Relaxed surfaces of SiAs4Se8 (F-43m)

Miller indices refer to the conventional cell with roughly a = 11.1 Å. A slab's termination, or an adsorbate's site, needn't be the most stable one. Unless it was free, the lattice is the bulk crystal's, which may come from another functional.

A (100) slab (8 As, 16 Se and 2 Si atoms), relaxed in r2SCAN+rVV10:
26
Lattice="7.7152 0 0 0 7.7152 0 0 0 21.9893" pbc="T T F"
Se 1.846 0 6.887
Se 5.869 0 6.887
Se 2.003 3.858 6.983
Se 5.712 3.858 6.983
As 3.858 1.998 7.087
As 3.858 5.718 7.087
Si 0 0 8.215
Se 3.858 1.987 9.511
As 2.013 3.858 9.458
As 5.702 3.858 9.458
Se 3.858 5.729 9.511
Se 0 1.846 9.608
Se 0 5.869 9.608
Se 2.011 3.858 12.381
Se 5.704 3.858 12.381
Se 1.871 0 12.478
Se 5.844 0 12.478
As 0 1.844 12.531
As 0 5.871 12.531
Si 3.858 3.858 13.775
As 1.86 0 14.902
As 5.855 0 14.902
Se 0 1.855 15.007
Se 0 5.86 15.007
Se 3.858 2.012 15.102
Se 3.858 5.704 15.102

A (210) slab (20 As, 40 Se and 5 Si atoms), relaxed in r2SCAN+rVV10 with the first 25 atoms held:
65
Lattice="10.911 0 0 -5.4555 12.1989 0 0 0 27.1926" pbc="T T F"
Se 4.153 0.693 11.739
Se 9.594 0.673 11.745
As 6.707 0.76 11.716
Se 1.302 6.737 11.849
Se 6.772 6.73 11.83
As -1.252 6.759 11.917
As 4.204 3 12.836
Se 1.317 3.029 12.923
Se 6.758 3.022 12.904
As 1.252 8.999 13.036
Se -1.302 9.066 13.014
Se 4.139 9.086 13.007
Si 5.456 7.319 13.596
Se -1.302 5.572 14.179
As 1.252 5.64 14.156
Se 4.139 5.553 14.185
Se -4.153 11.617 14.289
Se 1.317 11.61 14.269
As 4.204 11.639 14.356
As -1.252 7.879 15.276
Se 1.302 7.902 15.343
Se 4.139 1.767 15.447
Se 6.772 7.908 15.363
As 1.252 1.68 15.476
Se 9.609 1.747 15.454
Se 1.168 8.906 6.886
Se -3.851 8.978 6.898
As 3.582 9.05 7.136
As -3.698 11.095 7.98
Se 3.94 11.262 7.993
Se -1.242 11.447 8.026
Si -0.024 9.634 8.691
As 7.108 7.988 9.149
Se -1.253 7.761 9.224
Se 3.987 7.945 9.261
Se 1.314 1.801 9.394
Se 6.878 1.79 9.476
As 3.801 1.983 9.65
Se -4.026 10.15 10.238
As 4.035 10.206 10.215
Se -1.299 4.198 10.469
Se 1.281 10.318 10.463
As 7.03 3.93 10.611
Se 4.059 4.176 10.639
Si -0.003 2.429 11.178
Si 5.453 0.011 16.014
Se 4.059 10.463 16.554
As -3.881 10.708 16.582
Se 1.281 4.32 16.729
Se -1.299 10.44 16.724
As 4.035 4.432 16.978
Se 6.885 4.488 16.954
As 9.257 0.457 17.543
Se 1.423 0.649 17.717
Se 6.77 0.638 17.798
Se 3.987 6.694 17.932
As 7.108 6.651 18.043
Se -1.253 6.878 17.968
Si -0.024 5.005 18.502
Se -1.242 3.191 19.167
Se 3.94 3.376 19.2
As 7.213 3.543 19.212
As 3.582 5.588 20.056
Se 1.168 5.732 20.306
Se 7.06 5.661 20.295

A (311) slab (16 As, 32 Se and 4 Si atoms), relaxed in r2SCAN+rVV10 with the first 18 atoms held:
52
Lattice="7.7152 0 0 -3.8576 12.7943 0 0 0 27.6988" pbc="T T F"
As 0 11.44 11.75
Se 3.858 6.939 12.468
Se 0 7.084 12.52
Se 1.862 0.562 12.581
Se 5.853 0.562 12.581
As -1.771 8.771 13.26
As 1.771 8.771 13.26
As 3.858 2.422 13.53
Si 0 0 13.772
Se 0 10.415 14.09
Se 2.016 4.045 14.239
Se 5.699 4.045 14.239
Se 3.858 10.548 14.169
As 3.858 5.625 15.04
Se 0 1.123 15.757
Se 3.858 1.268 15.81
Se -1.862 7.54 15.871
Se 1.862 7.54 15.871
As 0 1.44 7.179
Se 1.848 2.907 7.756
Se 5.867 2.907 7.756
As 0 4.621 8.858
Se 0 0.13 9.239
Se 2.033 6.44 9.22
Se 5.683 6.44 9.22
Se 3.858 0.114 9.332
As 1.931 1.75 10.048
As 5.784 1.75 10.048
As 0 8.129 10.294
Si 3.858 5.841 10.455
Se 3.858 3.562 10.879
Se 0 3.587 10.961
Se -1.842 9.844 10.961
Se 1.842 9.844 10.961
As 2.056 2.996 16.549
As 5.659 2.996 16.549
As 3.858 9.308 16.756
Si 0 6.943 17.103
Se 3.858 4.61 17.374
Se 0 4.721 17.545
Se -1.991 10.973 17.551
Se 1.991 10.973 17.551
As 3.858 12.634 18.407
Se 3.858 8.182 19.004
Se 0 8.036 19.099
Se 1.962 1.772 19.234
Se 5.753 1.772 19.234
Si 3.858 0.74 19.602
As -2.036 9.87 19.718
As 2.036 9.87 19.718
Se 3.858 11.538 20.626
Se 0 11.66 20.727
